Relaxed structures: Sr on InAlP2(001)

The contact is strained to fit the semiconductor's face, in one or more orientations, and the learned potential PET-MAD chose the terminations. DFT then relaxed each cell, with the semiconductor's middle held.

A periodic cell with two interfaces (Al20In21P46Sr26), relaxed in r2SCAN:
113
Lattice="4.0118 8.0236 0 -8.0236 4.0118 0 1.5339 1.1797 38.811" pbc="T T T"
P -6.018 4.012 0
P -2.006 4.012 0
P 2.006 4.012 0
P -2.006 8.024 0
P 2.006 8.024 0
In -2.006 2.006 1.552
In -6.018 6.018 1.552
In -2.006 6.018 1.552
In 2.006 6.018 1.552
In -2.006 10.03 1.552
P 0 2.006 3.104
P -4.012 6.018 3.104
P 0 6.018 3.104
P -4.012 10.03 3.104
P 0 10.03 3.104
Al -4.012 4.012 4.398
Al 0 4.012 4.398
Al -4.012 8.024 4.398
Al 0 8.024 4.398
Al 4.012 8.024 4.398
P -6.017 4.009 5.698
P -2.006 4.009 5.692
P 2.005 4.005 5.692
P -2.002 8.02 5.693
P 2.006 8.019 5.696
In -1.998 2.005 7.245
In -2.003 6.013 7.245
In 1.999 6.008 7.246
In -2 10.024 7.25
In -6.011 6.015 7.254
P 0.004 2.01 8.801
P -4 6.027 8.798
P -0.005 5.989 8.805
P -4.016 10.007 8.782
P 0.013 10.018 8.795
Al 4.02 8.003 10.039
Al -4.025 4.016 10.059
Al 0.041 3.996 10.118
Al -4.013 8.027 10.107
Al -0.007 8 10.066
P -5.999 4 11.432
P -1.996 4.001 11.536
P -2.02 8.017 11.514
P 2.006 8.005 11.477
P 2.027 4.015 11.554
Sr 0.033 1.884 12.729
Sr 0.036 6.014 12.748
Sr -0.048 10.009 12.656
Sr -4.016 6.035 12.777
Sr -3.981 10.134 12.811
In -1.973 3.922 14.511
P -3.369 12.275 15.37
Sr 1.853 8.791 16.214
Sr 0.987 3.171 16.279
Sr -4.655 3.955 16.463
Sr -1.437 6.391 16.633
Sr -3.739 9.668 16.738
Sr -4.218 6.676 19.615
Sr 4.44 8.516 19.565
Sr 1.377 5.906 19.722
Sr -0.727 9.402 19.842
Sr -1.468 4.016 20.85
P 0.859 5.246 22.605
Sr -4.207 8.973 22.734
Sr -5.171 4.023 23.134
P -2.517 2.985 23.33
Sr 1.281 8.118 23.427
Sr 0.415 2.548 24.059
P 4.196 7.366 24.479
Sr -1.532 5.705 24.566
In -4.578 6.345 25.978
Sr 1.984 5.768 26.114
Sr -2.644 9.019 26.214
Sr 1.081 10.727 26.284
P -0.016 7.906 26.4
P -0.285 3.844 26.644
In -2.459 12.242 26.591
In -0.275 2.253 28.711
In -4.569 8.125 28.766
Sr -0.579 5.65 28.863
In 3.704 7.257 28.979
Sr -4.631 4.975 29.216
Sr -0.489 9.184 29.305
P -2.409 3.182 30.285
P 1.537 3.211 30.41
P -2.577 7.26 30.428
P 1.51 7.239 30.468
P -2.396 11.177 30.673
Al -2.46 5.189 31.787
Al 1.529 5.247 31.783
Al 1.61 9.241 31.791
Al -6.51 5.2 31.886
Al -2.557 9.174 31.92
P -4.457 5.194 33.105
P -0.477 5.197 33.091
P -0.448 9.201 33.094
P 3.541 9.224 33.144
P -4.551 9.195 33.156
In -0.472 3.186 34.671
In -4.484 7.197 34.671
In -0.472 7.197 34.671
In 3.54 7.197 34.671
In -0.472 11.209 34.671
P -2.478 3.186 36.223
P 1.534 3.186 36.223
P -2.478 7.197 36.223
P 1.534 7.197 36.223
P -2.478 11.209 36.223
Al -6.49 5.192 37.517
Al -2.478 5.192 37.517
Al 1.534 5.192 37.517
Al -2.478 9.203 37.517
Al 1.534 9.203 37.517

A periodic cell with two interfaces (Al16In17P36Sr21), relaxed in r2SCAN:
90
Lattice="8.0236 0 0 0 8.0236 0 -2.7851 2.8702 39.3699" pbc="T T T"
P 2.006 0 0
P 6.018 0 0
P 2.006 4.012 0
P 6.018 4.012 0
In 2.006 2.006 1.552
In 6.018 2.006 1.552
In 2.006 6.018 1.552
In 6.018 6.018 1.552
P 0 2.006 3.104
P 4.012 2.006 3.104
P 0 6.018 3.104
P 4.012 6.018 3.104
Al 0 4.012 4.398
Al 4.012 4.012 4.398
Al 0 8.024 4.398
Al 4.012 8.024 4.398
P 2.006 4 5.698
P 6.018 4.001 5.679
P 2.006 8.02 5.712
P 6.018 8.021 5.703
In 6.014 2.014 7.249
In 6.014 5.994 7.231
In 2.009 2.007 7.275
In 2.013 6 7.257
P -0.015 2.018 8.807
P 4.026 2.015 8.811
P -0.012 5.982 8.781
P 4.028 5.978 8.791
Al -0.011 7.998 10.029
Al 4.025 7.997 10.041
Al 0.009 4.014 10.122
Al 4.012 4.006 10.139
P 2.007 7.998 11.378
P 6.017 7.996 11.488
P 2.015 4.007 11.552
P 6.02 4.007 11.605
Sr 0.064 1.946 12.68
Sr 3.98 1.895 12.771
Sr 0.039 6.087 12.769
Sr 3.929 6.063 12.834
In 6.097 3.93 14.739
P 2.21 7.861 15.28
Sr -0.057 1.436 16.553
Sr 0.581 5.562 16.642
Sr 3.749 2.167 16.71
Sr 4.469 6.349 16.75
Sr 2.039 7.617 20.055
Sr 6.116 9.157 20.138
Sr 1.886 3.667 20.155
Sr 5.957 5.32 20.59
P 5.927 7.632 22.759
Sr 3.818 1.752 23.155
Sr -0.127 1.803 23.669
Sr 0.155 5.99 23.883
Sr 3.915 5.705 24.032
P 2.155 8.125 25.037
In 5.65 3.22 25.747
Sr 5.104 8.017 26.367
Sr 2.282 2.763 26.707
In -0.939 5.311 26.929
P 4.365 5.102 27.235
Sr 1.92 6.76 27.8
In 3.47 9.201 29.438
Sr -0.977 2.943 29.634
In 3.441 4.104 29.686
Sr -1.091 6.845 29.898
P 1.206 4.909 30.842
P 1.17 8.875 30.8
P 5.31 4.841 31.236
P 5.321 8.924 31.19
Al 1.265 2.856 32.238
Al 1.283 6.907 32.252
Al 5.234 2.856 32.543
Al 5.153 6.904 32.51
P -0.748 6.882 33.639
P -0.701 2.87 33.681
P 3.175 2.864 33.692
P 3.157 6.89 33.711
In -0.779 4.876 35.23
In 3.233 4.876 35.23
In -0.779 8.888 35.23
In 3.233 8.888 35.23
P 1.227 4.876 36.782
P 5.238 4.876 36.782
P 1.227 8.888 36.782
P 5.238 8.888 36.782
Al 1.227 2.87 38.076
Al 5.238 2.87 38.076
Al 1.227 6.882 38.076
Al 5.238 6.882 38.076

A periodic cell with two interfaces (Al20In20P47Sr19), relaxed in r2SCAN:
106
Lattice="4.0118 8.0236 0 -8.0236 4.0118 0 -2.2639 -0.1948 34.5001" pbc="T T T"
P -6.018 4.012 0
P -2.006 4.012 0
P 2.006 4.012 0
P -2.006 8.024 0
P 2.006 8.024 0
In -2.006 2.006 1.552
In -6.018 6.018 1.552
In -2.006 6.018 1.552
In 2.006 6.018 1.552
In -2.006 10.03 1.552
P -4.012 2.006 3.104
P 0 2.006 3.104
P -4.012 6.018 3.104
P 0 6.018 3.104
P -4.012 10.03 3.104
Al -8.024 4.012 4.398
Al -4.012 4.012 4.398
Al 0 4.012 4.398
Al -4.012 8.024 4.398
Al 0 8.024 4.398
P -6.017 3.996 5.701
P -2.007 3.992 5.697
P -6.015 8.017 5.7
P -2.004 8.019 5.699
P 2.008 7.998 5.705
In -2.017 1.981 7.242
In -6.005 6.007 7.233
In -1.992 6.002 7.227
In 2.016 5.996 7.267
In -1.999 10.019 7.255
P -4.013 1.983 8.819
P 0.009 1.995 8.771
P -3.994 5.97 8.791
P -0.007 6 8.8
P -3.994 9.947 8.827
Al -8.079 3.987 9.997
Al -3.897 3.993 10.092
Al 0.007 3.993 10.072
Al -3.984 7.916 10.123
Al -0.021 7.993 10.094
P -6.003 3.981 11.433
P 2.019 8.005 11.411
P -1.956 4.023 11.528
P -6.032 7.934 11.489
P -1.98 7.996 11.653
Sr -4.144 10.017 12.504
Sr -3.743 1.977 12.721
Sr 0.078 1.953 12.713
Sr 0.091 5.984 12.844
Sr -4.102 5.907 12.957
P -6.036 3.692 13.756
Sr -2.022 8.66 14.895
P 0.752 7.457 15.553
Sr -8.094 4.079 16.287
Sr -5.94 8.367 16.25
Sr -1.319 5.881 17.189
Sr -3.631 1.947 17.282
Sr -4.821 5.341 18.988
P -7.709 4.205 19.226
P -6.03 8.193 19.182
Sr -3.056 9.218 19.345
Sr -0.704 2.945 19.399
Sr 1.509 7.11 20.05
P -1.908 6.003 20.106
P -3.981 2.108 20.288
Sr -6.305 3.899 22.075
Sr -6.172 7.858 22.224
Sr -2.53 3.929 22.356
P -4.277 9.961 22.378
Sr -1.805 7.918 22.47
Sr 2.1 7.834 23.998
In -8.198 6.515 24.549
In -4.344 2.232 24.647
In -0.269 5.537 24.562
In -4.314 5.917 24.581
In -4.226 8.922 24.835
P -2.228 1.868 26.178
P -2.261 5.808 26.197
P -6.319 5.852 26.209
P -6.266 9.823 26.213
P -2.272 9.809 26.244
Al -6.331 3.835 27.486
Al -2.276 3.843 27.518
Al -6.274 7.817 27.541
Al -2.216 7.797 27.515
Al 1.773 7.86 27.52
P -8.29 3.822 28.828
P -4.305 3.816 28.795
P -0.268 3.822 28.824
P -4.243 7.828 28.814
P -0.224 7.826 28.814
In -4.27 1.811 30.36
In -8.282 5.823 30.36
In -4.27 5.823 30.36
In -0.258 5.823 30.36
In -4.27 9.835 30.36
P -2.264 1.811 31.912
P -6.276 5.823 31.912
P -2.264 5.823 31.912
P -6.276 9.835 31.912
P -2.264 9.835 31.912
Al -6.276 3.817 33.206
Al -2.264 3.817 33.206
Al -6.276 7.829 33.206
Al -2.264 7.829 33.206
Al 1.748 7.829 33.206
